Relaxed surfaces of Ti5N10Sc2Ge2 (P2/m)

Miller indices refer to the conventional cell with roughly a = 5.3 Å, b = 3.0 Å, c = 24.6 Å, beta = 90.0°. A slab's termination, or an adsorbate's site, needn't be the most stable one. Unless it was free, the lattice is the bulk crystal's, which may come from another functional.

A (001) slab (4 Ge, 20 N, 4 Sc and 10 Ti atoms), relaxed in r2SCAN+rVV10:
38
Lattice="3.0421 0 0 0 5.2779 0 0 0 36.8256" pbc="T T F"
N 0 1.776 7.442
N 1.521 4.414 7.446
Ge 1.521 0.895 8.022
Ge 0 3.533 8.029
N 1.521 0.9 9.88
N 0 3.529 9.883
Ti 0 0.024 10.943
Ti 1.521 2.649 10.952
N 0 1.746 12.178
N 1.521 4.448 12.161
Ti 1.521 0.903 13.42
Sc 0 3.526 13.441
N 0 0.082 14.67
N 1.521 2.579 14.724
Sc 1.521 4.413 15.941
Ti 0 1.761 15.965
N 1.521 0.907 17.2
N 0 3.494 17.217
Ti 0 0 18.413
Ti 1.521 2.639 18.413
N 0 1.784 19.608
N 1.521 4.371 19.626
Sc 1.521 0.865 20.884
Ti 0 3.517 20.861
N 1.521 2.699 22.102
N 0 5.196 22.155
Sc 0 1.751 23.384
Ti 1.521 4.375 23.406
N 0 3.532 24.648
N 1.521 0.83 24.665
Ti 1.521 2.629 25.873
Ti 0 5.254 25.883
N 0 1.749 26.942
N 1.521 4.378 26.945
Ge 0 1.745 28.797
Ge 1.521 4.383 28.804
N 1.521 0.864 29.38
N 0 3.502 29.384
